Relaxed structures from a DFT study of C at the (20-21)[1-210] symmetric tilt grain boundary in hcp Ru

They can include metastable forms and reference structures, such as a clean host or a free molecule. Learned potentials proposed many of the starting structures, and made any amorphous part.

A slab (CRu132), relaxed in r2SCAN with the first 18 atoms held:
133
Lattice="8.1123 0 0 -4.0562 8.8405 0 0 0 36.81" pbc="T T F"
Ru -2.703 6.355 17.641
Ru 0.001 6.355 17.641
Ru 2.705 6.355 17.641
Ru -1.351 4.115 17.792
Ru 1.353 4.115 17.792
Ru 4.057 4.115 17.792
Ru 1.353 1.653 18.969
Ru 4.057 1.653 18.969
Ru 6.761 1.653 18.969
Ru -1.351 8.226 18.97
Ru 1.353 8.226 18.97
Ru 4.057 8.226 18.97
Ru -1.351 4.113 20.148
Ru 1.353 4.113 20.148
Ru 4.057 4.113 20.148
Ru -2.703 6.352 20.296
Ru 0.001 6.352 20.296
Ru 2.705 6.352 20.296
C 0 2.839 6.448
Ru 2.744 0.552 6.476
Ru 5.37 0.552 6.476
Ru 0.002 0.702 6.475
Ru -0.002 7.205 6.704
Ru -2.727 7.254 6.684
Ru 2.725 7.254 6.685
Ru 0.003 4.658 7.467
Ru 2.746 4.749 7.564
Ru 5.369 4.75 7.565
Ru 1.459 2.487 7.709
Ru 4.058 2.498 7.72
Ru 6.656 2.487 7.709
Ru -2.706 8.837 8.637
Ru 0 8.807 8.646
Ru 2.705 8.838 8.638
Ru -1.355 6.572 8.822
Ru 1.352 6.572 8.822
Ru 4.054 6.592 8.837
Ru -1.357 4.134 9.756
Ru 1.357 4.133 9.755
Ru 4.056 4.143 9.771
Ru 0 1.865 9.965
Ru 2.712 1.855 9.977
Ru 5.399 1.855 9.977
Ru -1.355 8.221 10.922
Ru 1.357 8.222 10.922
Ru 4.057 8.227 10.921
Ru -2.702 5.96 11.105
Ru 0 5.965 11.096
Ru 2.701 5.96 11.105
Ru 0.001 3.492 12.043
Ru 2.701 3.492 12.049
Ru 5.415 3.492 12.049
Ru 1.349 1.235 12.226
Ru 4.055 1.232 12.228
Ru 6.76 1.236 12.226
Ru -2.703 7.614 13.175
Ru 0.001 7.614 13.174
Ru 2.706 7.614 13.175
Ru -1.353 5.353 13.354
Ru 1.349 5.353 13.355
Ru 4.054 5.351 13.354
Ru 1.353 2.866 14.297
Ru 4.057 2.866 14.3
Ru 6.761 2.866 14.297
Ru 0 0.617 14.491
Ru 2.705 0.616 14.49
Ru 5.407 0.616 14.489
Ru -1.352 6.997 15.449
Ru 1.352 6.997 15.448
Ru 4.056 6.998 15.449
Ru 0.001 4.714 15.583
Ru 2.704 4.715 15.582
Ru 5.409 4.715 15.582
Ru 0.001 2.251 16.601
Ru 2.704 2.251 16.598
Ru 5.409 2.252 16.598
Ru 1.35 0.008 16.763
Ru 4.055 0.008 16.762
Ru 6.76 0.007 16.763
Ru 1.351 0.005 21.171
Ru 4.055 0.004 21.171
Ru 6.759 0.005 21.171
Ru 0 2.25 21.343
Ru 2.704 2.249 21.343
Ru 5.408 2.249 21.343
Ru 0.001 4.718 22.356
Ru 2.705 4.718 22.356
Ru 5.409 4.718 22.356
Ru -1.352 6.997 22.492
Ru 1.352 6.997 22.492
Ru 4.056 6.997 22.492
Ru -0.001 0.612 23.452
Ru 2.704 0.612 23.452
Ru 5.408 0.612 23.452
Ru 1.353 2.864 23.626
Ru 4.057 2.864 23.626
Ru 6.761 2.864 23.626
Ru -1.353 5.35 24.587
Ru 1.351 5.35 24.587
Ru 4.055 5.35 24.587
Ru -2.703 7.605 24.767
Ru 0.001 7.605 24.768
Ru 2.705 7.605 24.768
Ru 1.352 1.231 25.696
Ru 4.056 1.231 25.696
Ru 6.76 1.231 25.696
Ru 0 3.495 25.88
Ru 2.704 3.495 25.88
Ru 5.409 3.495 25.88
Ru -2.704 5.972 26.867
Ru 0 5.972 26.866
Ru 2.704 5.972 26.867
Ru -1.351 8.244 27.045
Ru 1.353 8.244 27.045
Ru 4.057 8.244 27.045
Ru -0.001 1.856 27.968
Ru 2.703 1.856 27.968
Ru 5.407 1.856 27.968
Ru -1.352 4.096 28.168
Ru 1.352 4.096 28.168
Ru 4.056 4.096 28.169
Ru -1.348 6.604 29.091
Ru 1.356 6.604 29.091
Ru 4.06 6.604 29.091
Ru -2.702 8.825 29.238
Ru 0.002 8.825 29.238
Ru 2.707 8.825 29.238
Ru 1.351 2.49 30.113
Ru 4.054 2.49 30.113
Ru 6.759 2.49 30.113
Ru 0.001 4.704 30.305
Ru 2.705 4.704 30.305
Ru 5.409 4.704 30.305

A slab (Ru132), relaxed in r2SCAN with the first 18 atoms held:
132
Lattice="8.1123 0 0 -4.0562 8.8405 0 0 0 36.81" pbc="T T F"
Ru -2.703 6.355 17.641
Ru 0.001 6.355 17.641
Ru 2.705 6.355 17.641
Ru -1.351 4.115 17.792
Ru 1.353 4.115 17.792
Ru 4.057 4.115 17.792
Ru 1.353 1.653 18.969
Ru 4.057 1.653 18.969
Ru 6.761 1.653 18.969
Ru -1.351 8.226 18.97
Ru 1.353 8.226 18.97
Ru 4.057 8.226 18.97
Ru -1.351 4.113 20.148
Ru 1.353 4.113 20.148
Ru 4.057 4.113 20.148
Ru -2.703 6.352 20.296
Ru 0.001 6.352 20.296
Ru 2.705 6.352 20.296
Ru -0.002 0.593 6.503
Ru 2.704 0.594 6.503
Ru 5.407 0.594 6.503
Ru -2.707 7.221 6.695
Ru -0.002 7.221 6.696
Ru 2.7 7.221 6.695
Ru 0.002 4.713 7.57
Ru 2.704 4.713 7.57
Ru 5.409 4.713 7.569
Ru 1.354 2.49 7.722
Ru 4.058 2.492 7.722
Ru 6.762 2.492 7.722
Ru -2.705 8.823 8.641
Ru -0.001 8.824 8.641
Ru 2.703 8.824 8.641
Ru -1.355 6.583 8.839
Ru 1.349 6.583 8.84
Ru 4.053 6.583 8.839
Ru -1.353 4.134 9.764
Ru 1.351 4.133 9.764
Ru 4.055 4.134 9.764
Ru -0.001 1.864 9.947
Ru 2.703 1.864 9.947
Ru 5.407 1.864 9.947
Ru -1.352 8.225 10.925
Ru 1.352 8.225 10.925
Ru 4.056 8.225 10.925
Ru -2.705 5.96 11.107
Ru -0.001 5.959 11.107
Ru 2.703 5.959 11.107
Ru 0.001 3.487 12.049
Ru 2.705 3.487 12.049
Ru 5.409 3.487 12.049
Ru 1.35 1.233 12.229
Ru 4.054 1.233 12.229
Ru 6.758 1.233 12.229
Ru -2.704 7.612 13.177
Ru 0 7.612 13.177
Ru 2.704 7.612 13.177
Ru -1.355 5.35 13.357
Ru 1.349 5.35 13.357
Ru 4.053 5.35 13.357
Ru 1.352 2.865 14.299
Ru 4.056 2.865 14.299
Ru 6.761 2.865 14.299
Ru -0.001 0.615 14.488
Ru 2.703 0.615 14.488
Ru 5.407 0.615 14.488
Ru -1.353 6.997 15.449
Ru 1.352 6.997 15.449
Ru 4.056 6.997 15.449
Ru 0 4.713 15.584
Ru 2.704 4.713 15.584
Ru 5.408 4.713 15.584
Ru 0 2.25 16.599
Ru 2.704 2.25 16.599
Ru 5.408 2.25 16.599
Ru 1.351 0.007 16.763
Ru 4.055 0.007 16.763
Ru 6.759 0.007 16.763
Ru 1.351 0.005 21.171
Ru 4.055 0.005 21.171
Ru 6.759 0.005 21.171
Ru 0 2.249 21.343
Ru 2.704 2.249 21.343
Ru 5.408 2.249 21.343
Ru 0.001 4.718 22.356
Ru 2.705 4.718 22.356
Ru 5.409 4.718 22.356
Ru -1.352 6.998 22.491
Ru 1.352 6.998 22.491
Ru 4.057 6.998 22.491
Ru 0 0.612 23.451
Ru 2.704 0.612 23.451
Ru 5.408 0.612 23.451
Ru 1.353 2.865 23.625
Ru 4.057 2.865 23.625
Ru 6.761 2.865 23.625
Ru -1.353 5.351 24.586
Ru 1.351 5.351 24.586
Ru 4.055 5.351 24.586
Ru -2.703 7.606 24.767
Ru 0.001 7.606 24.767
Ru 2.706 7.606 24.767
Ru 1.352 1.231 25.695
Ru 4.056 1.231 25.695
Ru 6.76 1.231 25.695
Ru 0.001 3.496 25.88
Ru 2.705 3.496 25.88
Ru 5.409 3.496 25.88
Ru -2.704 5.973 26.866
Ru 0.001 5.973 26.866
Ru 2.705 5.973 26.866
Ru -1.351 8.245 27.045
Ru 1.353 8.245 27.045
Ru 4.057 8.245 27.045
Ru -0.001 1.857 27.967
Ru 2.703 1.857 27.967
Ru 5.407 1.857 27.967
Ru -1.352 4.097 28.168
Ru 1.352 4.097 28.168
Ru 4.056 4.097 28.168
Ru -1.348 6.605 29.09
Ru 1.356 6.605 29.09
Ru 4.06 6.605 29.09
Ru -2.701 8.826 29.238
Ru 0.003 8.826 29.238
Ru 2.707 8.826 29.238
Ru 1.351 2.491 30.112
Ru 4.055 2.491 30.112
Ru 6.759 2.491 30.112
Ru 0.001 4.705 30.304
Ru 2.705 4.705 30.304
Ru 5.409 4.705 30.304
